Relaxed structures from a DFT study of Si on N's site at the I1 stacking fault on (0001) in GaN (P63mc)

They can include metastable forms and reference structures, such as a clean host or a free molecule. Learned potentials proposed many of the starting structures, and made any amorphous part.

A guest at one site (Ga108N107Si, charge -1), relaxed in r2SCAN:
216
Lattice="9.551 -5.5143 0 0 11.0286 0 -1.5918 0.9191 23.3344" pbc="T T T"
Ga 9.54 -5.499 0
Ga 7.966 -2.774 0
Ga 3.195 0.015 0.001
Ga 6.379 -0.007 0.002
Ga 4.768 2.74 0
Ga 0.018 5.516 0
Ga 3.165 5.516 0
Ga 6.355 5.507 0.002
Ga 1.592 8.285 0.002
N 4.775 -2.757 1.943
Si 1.591 2.757 1.938
N 7.959 2.757 1.943
N 7.852 -2.773 1.953
N 3.251 -0.085 1.954
N 6.393 -0.015 1.958
N 4.883 2.741 1.954
N 6.341 5.499 1.958
N -0.04 5.615 1.954
N 3.223 5.616 1.954
N 1.592 8.301 1.958
N -0.068 10.944 1.953
Ga 4.825 -0.956 2.599
Ga 1.592 -0.881 2.591
Ga 7.992 -0.938 2.591
Ga 6.424 1.814 2.599
Ga 4.743 4.577 2.591
Ga 7.909 4.558 2.599
Ga 6.31 7.328 2.599
Ga -0.007 7.414 2.599
Ga 3.191 7.414 2.599
Ga 9.36 -3.786 2.683
Ga 3.374 1.728 2.683
Ga 1.592 4.816 2.683
N 1.592 -0.91 4.56
N 4.789 -0.929 4.562
N 7.967 -0.923 4.56
N -0.06 1.803 4.648
N 3.243 1.803 4.648
N 6.383 1.831 4.562
N 4.768 4.591 4.56
N 7.945 4.585 4.562
N 1.592 4.665 4.647
N 6.351 7.345 4.562
N -0.002 7.369 4.562
N 3.185 7.37 4.562
Ga 1.592 2.757 5.121
Ga 4.775 -2.757 5.204
Ga 7.933 -2.754 5.222
Ga 3.194 -0.024 5.222
Ga 6.374 -0.004 5.193
Ga 4.802 2.76 5.222
Ga 7.959 2.757 5.204
Ga -0.016 5.536 5.222
Ga 3.199 5.536 5.222
Ga 6.36 5.51 5.193
Ga 1.592 8.279 5.193
Ga -0.011 11.004 5.222
N 1.591 2.757 7.121
N 4.775 -2.757 7.16
N 7.946 -2.75 7.174
N 3.184 -0.015 7.174
N 6.366 0.001 7.153
N 4.789 2.764 7.174
N 7.959 2.757 7.16
N -0.013 5.522 7.174
N 3.196 5.522 7.174
N 6.369 5.515 7.153
N 1.592 8.27 7.153
N -0.001 11.013 7.174
Ga 4.78 -0.921 7.793
Ga 7.953 -0.915 7.798
Ga 0.004 1.841 7.763
Ga 3.179 1.841 7.763
Ga 6.371 1.835 7.793
Ga 1.592 4.59 7.763
Ga 4.781 4.599 7.798
Ga 7.955 4.593 7.793
Ga 6.363 7.35 7.793
Ga 0 7.357 7.793
Ga 3.183 7.357 7.793
Ga 1.592 10.102 7.798
N 4.779 -0.92 9.745
N 7.958 -0.918 9.749
N 0 1.839 9.728
N 3.183 1.839 9.727
N 6.369 1.835 9.745
N 1.592 4.595 9.728
N 4.777 4.596 9.748
N 7.956 4.594 9.745
N 6.365 7.35 9.746
N 0.001 7.355 9.745
N 3.183 7.356 9.745
N 1.591 10.108 9.748
Ga 4.775 -2.757 10.374
Ga 7.961 -2.76 10.366
Ga -0.001 0.003 10.366
Ga 3.184 0.003 10.365
Ga 6.368 -0.001 10.377
Ga 1.592 2.757 10.359
Ga 4.773 2.755 10.365
Ga 7.959 2.757 10.374
Ga 0.003 5.513 10.366
Ga 3.18 5.513 10.366
Ga 6.366 5.514 10.377
Ga 1.592 8.272 10.377
N 4.775 -2.757 12.325
N 7.96 -2.758 12.321
N -0.001 0.001 12.321
N 3.184 0.001 12.319
N 6.368 0 12.328
N 1.592 2.757 12.316
N 4.775 2.756 12.319
N 7.959 2.757 12.325
N 0.001 5.514 12.321
N 3.182 5.514 12.321
N 6.367 5.514 12.327
N 1.592 8.272 12.327
Ga 7.959 -4.595 12.961
Ga 3.184 -1.836 12.96
Ga 6.368 -1.84 12.961
Ga 1.592 0.92 12.957
Ga 4.774 0.92 12.959
Ga 7.961 0.919 12.961
Ga 0.001 3.676 12.958
Ga 3.183 3.675 12.957
Ga 6.366 3.675 12.96
Ga 1.592 6.433 12.961
Ga 4.774 6.433 12.959
Ga -0.001 9.192 12.959
N 3.184 -1.837 14.906
N 6.366 -1.839 14.908
N 1.593 0.918 14.905
N 4.774 0.92 14.904
N 7.959 0.92 14.908
N 0 3.676 14.907
N 3.185 3.675 14.905
N 6.367 3.676 14.906
N 1.592 6.435 14.908
N 4.776 6.434 14.905
N 7.958 6.432 14.908
N 0 9.19 14.905
Ga 7.958 -2.758 15.546
Ga 3.186 -0.001 15.546
Ga 6.365 0.001 15.541
Ga 1.593 2.756 15.544
Ga 4.777 2.756 15.546
Ga 7.959 2.76 15.546
Ga 0 5.515 15.546
Ga 3.185 5.515 15.542
Ga 6.364 5.513 15.546
Ga 1.591 8.275 15.546
Ga 4.773 8.27 15.546
Ga 0 11.027 15.542
N 7.955 -2.76 17.491
N 3.189 -0.003 17.49
N 6.363 0.003 17.483
N 1.596 2.755 17.49
N 4.781 2.754 17.49
N 7.959 2.764 17.49
N 0 5.519 17.491
N 3.188 5.517 17.483
N 6.361 5.511 17.49
N 1.591 8.278 17.49
N 4.77 8.268 17.49
N 0 11.024 17.483
Ga 3.183 -1.838 18.143
Ga 6.358 -1.833 18.123
Ga 1.592 0.909 18.124
Ga 4.776 0.919 18.143
Ga 7.95 0.925 18.123
Ga 0 3.676 18.124
Ga 3.193 3.681 18.124
Ga 6.367 3.676 18.143
Ga 1.601 6.439 18.123
Ga 4.775 6.433 18.143
Ga 7.958 6.423 18.123
Ga 0 9.191 18.143
N 3.183 -1.838 20.088
N 6.347 -1.828 20.06
N 1.593 0.897 20.06
N 4.776 0.919 20.089
N 7.94 0.931 20.06
N 0 3.676 20.066
N 3.203 3.686 20.06
N 6.367 3.676 20.088
N 1.61 6.446 20.06
N 4.775 6.433 20.089
N 7.957 6.411 20.06
N 0 9.191 20.089
Ga 7.93 -2.774 20.664
Ga 0 0.003 20.738
Ga 3.186 -0.001 20.738
Ga 6.37 -0.002 20.738
Ga 1.62 2.741 20.665
Ga 4.778 2.756 20.738
Ga 7.959 2.76 20.738
Ga 0 5.547 20.665
Ga 3.181 5.513 20.738
Ga 6.365 5.513 20.738
Ga 1.592 8.274 20.738
Ga 4.773 8.27 20.738
N 7.903 -2.79 22.574
N 1.648 2.725 22.574
N 0 5.579 22.574
N 0 0.016 22.69
N 3.194 -0.003 22.683
N 6.381 -0.008 22.69
N 4.783 2.75 22.683
N 7.962 2.768 22.683
N 3.17 5.506 22.69
N 6.357 5.511 22.683
N 1.589 8.282 22.683
N 4.767 8.264 22.683
Ga 0 3.676 23.071
Ga 3.183 -1.838 23.33
Ga 6.367 3.676 23.33

A guest at one site (Ga108N107Si, charge -1), relaxed in r2SCAN:
216
Lattice="9.551 -5.5143 0 0 11.0286 0 -1.5918 0.9191 23.3344" pbc="T T T"
Ga 7.902 -2.732 0.006
Ga 0.032 0.019 -0.002
Ga 6.335 0.019 -0.002
Ga 9.501 0.037 0.006
Ga 8.016 2.782 0.006
Ga 3.183 5.477 -0.002
Ga 6.417 5.551 0.006
Ga 1.584 8.21 0.006
Ga 4.782 8.21 0.006
Ga 3.183 -0.22 0.09
Ga 1.401 2.867 0.09
Ga 4.966 2.867 0.09
N 7.943 -2.75 1.97
N 0.007 0.004 1.967
N 6.36 0.004 1.967
N 7.975 2.764 1.97
N -0.014 5.525 1.97
N 3.183 5.506 1.967
N 6.381 5.525 1.97
N 1.59 8.254 1.97
N 4.777 8.254 1.97
N 3.183 -0.069 2.055
N 1.532 2.792 2.055
N 4.835 2.792 2.055
Ga 3.183 1.838 2.529
Ga 6.367 -3.676 2.611
Ga 4.791 -0.94 2.629
Ga 7.952 -0.915 2.6
Ga -0.027 1.835 2.629
Ga 6.394 1.835 2.629
Ga 1.581 4.62 2.629
Ga 4.786 4.62 2.629
Ga 7.966 4.599 2.6
Ga 3.183 7.345 2.6
Ga 0 7.352 2.611
Ga 1.576 10.088 2.629
N 3.183 1.838 4.528
N 6.367 -3.676 4.567
N 4.788 -0.927 4.581
N 7.961 -0.92 4.561
N -0.013 1.831 4.581
N 6.38 1.831 4.581
N 1.591 4.61 4.581
N 4.776 4.611 4.581
N 7.957 4.594 4.561
N 0 7.352 4.567
N 3.183 7.354 4.561
N 1.579 10.102 4.581
Ga 7.955 -2.754 5.2
Ga 3.183 0.005 5.171
Ga 6.373 -0.004 5.205
Ga 1.596 2.755 5.171
Ga 4.771 2.755 5.171
Ga 7.963 2.76 5.2
Ga -0.004 5.516 5.2
Ga 3.183 5.522 5.205
Ga 6.371 5.516 5.2
Ga 1.592 8.267 5.2
Ga 4.775 8.267 5.2
Ga -0.007 11.025 5.205
N 3.183 0.001 7.135
N 1.592 2.757 7.136
N 4.774 2.757 7.135
N 7.957 -2.755 7.153
N 6.369 -0.001 7.155
N 7.961 2.76 7.152
N -0.003 5.515 7.153
N 3.183 5.516 7.155
N 6.37 5.515 7.153
N 1.592 8.268 7.153
N 4.774 8.268 7.152
N -0.002 11.028 7.156
Ga 6.367 -3.676 7.784
Ga 1.595 -0.918 7.774
Ga 4.772 -0.918 7.774
Ga 7.959 -0.919 7.786
Ga 0.002 1.841 7.776
Ga 3.183 1.838 7.769
Ga 6.365 1.841 7.774
Ga 1.591 4.592 7.776
Ga 4.776 4.592 7.774
Ga 7.96 4.596 7.786
Ga 0 7.352 7.784
Ga 3.183 7.352 7.786
N 6.367 -3.676 9.733
N 1.593 -0.918 9.727
N 4.774 -0.919 9.727
N 7.96 -0.919 9.734
N 0 1.839 9.729
N 3.183 1.838 9.724
N 6.366 1.839 9.727
N 1.591 4.594 9.729
N 4.775 4.594 9.727
N 7.959 4.595 9.734
N 0 7.352 9.733
N 3.183 7.353 9.734
Ga 4.775 -2.756 10.363
Ga 7.96 -2.757 10.364
Ga 0.001 0 10.361
Ga 3.183 0.001 10.36
Ga 6.366 0.001 10.359
Ga 1.593 2.757 10.361
Ga 4.775 2.757 10.36
Ga 7.958 2.757 10.363
Ga 0 5.514 10.364
Ga 3.184 5.513 10.361
Ga 6.365 5.513 10.362
Ga 1.591 8.274 10.362
N 4.775 -2.756 12.312
N 7.958 -2.757 12.313
N 3.184 -0.001 12.311
N 6.368 0 12.308
N 1.592 2.757 12.313
N 4.776 2.758 12.311
N 7.958 2.757 12.312
N -0.001 5.515 12.313
N 3.185 5.515 12.312
N 6.365 5.514 12.31
N 1.591 8.273 12.31
N 0 11.027 12.312
Ga 4.777 0.918 12.948
Ga 1.592 6.436 12.949
Ga 7.957 6.432 12.949
Ga 6.365 -1.836 12.954
Ga 1.592 0.917 12.953
Ga 7.956 0.92 12.954
Ga -0.001 3.677 12.953
Ga 3.185 3.677 12.953
Ga 6.369 3.678 12.954
Ga 4.777 6.435 12.954
Ga -0.001 9.188 12.954
Ga 3.183 9.188 12.954
N 6.362 -1.834 14.898
N 1.591 0.914 14.898
N 4.78 0.917 14.89
N 7.953 0.922 14.898
N -0.004 3.679 14.898
N 3.188 3.679 14.898
N 6.372 3.68 14.898
N 1.592 6.439 14.89
N 4.781 6.437 14.898
N 7.954 6.431 14.89
N 0 9.184 14.898
N 3.183 9.184 14.898
Ga 7.949 -2.762 15.531
Ga 3.192 -0.006 15.531
Ga 1.592 2.757 15.531
Ga 4.785 2.752 15.531
Ga -0.001 5.525 15.531
Ga 3.184 5.525 15.531
Ga -0.009 11.023 15.531
Ga 4.775 -2.757 15.551
Ga 6.367 0 15.55
Ga 7.959 2.757 15.551
Ga 6.367 5.515 15.55
Ga 1.591 8.271 15.55
N 4.775 -2.757 17.495
N 7.939 -2.767 17.467
N 3.202 -0.012 17.467
N 6.367 0 17.496
N 4.795 2.747 17.467
N 1.592 2.757 17.473
N 7.959 2.757 17.495
N -0.002 5.537 17.467
N 3.185 5.537 17.467
N 6.367 5.515 17.496
N 1.591 8.271 17.496
N -0.019 11.016 17.467
Ga 7.962 -4.594 18.145
Ga 6.365 -1.837 18.146
Ga 1.591 0.886 18.072
Ga 4.772 0.921 18.146
Ga 7.957 0.921 18.146
Ga -0.029 3.693 18.072
Ga 3.212 3.693 18.072
Ga 6.369 3.677 18.146
Ga 1.591 6.43 18.145
Ga 4.777 6.435 18.146
Ga -0.001 9.188 18.146
Ga 3.184 9.188 18.146
N 1.591 0.854 19.981
N -0.057 3.709 19.981
N 3.24 3.709 19.981
N 7.972 -4.587 20.098
N 6.359 -1.83 20.09
N 4.762 0.927 20.098
N 7.948 0.922 20.09
N 6.375 3.684 20.09
N 1.591 6.418 20.098
N 4.786 6.437 20.09
N 0.002 9.18 20.09
N 3.181 9.18 20.09
Ga 1.591 2.757 20.478
Ga 4.775 -2.757 20.737
Ga 7.966 -2.74 20.742
Ga 0.018 -0.002 20.742
Ga 3.165 -0.002 20.742
Ga 6.355 0.007 20.744
Ga 4.768 2.774 20.742
Ga 7.959 2.757 20.737
Ga -0.012 5.499 20.742
Ga 3.195 5.499 20.742
Ga 6.379 5.521 20.744
Ga 1.591 8.258 20.744
N 4.775 -2.757 22.685
N 7.851 -2.741 22.695
N 3.223 -0.101 22.695
N 6.341 0.015 22.699
Si 1.592 2.757 22.679
N 4.883 2.773 22.695
N 7.959 2.757 22.685
N 6.393 5.529 22.7
N -0.068 5.599 22.695
N 3.251 5.599 22.695
N 1.591 8.241 22.699
N -0.04 10.927 22.695
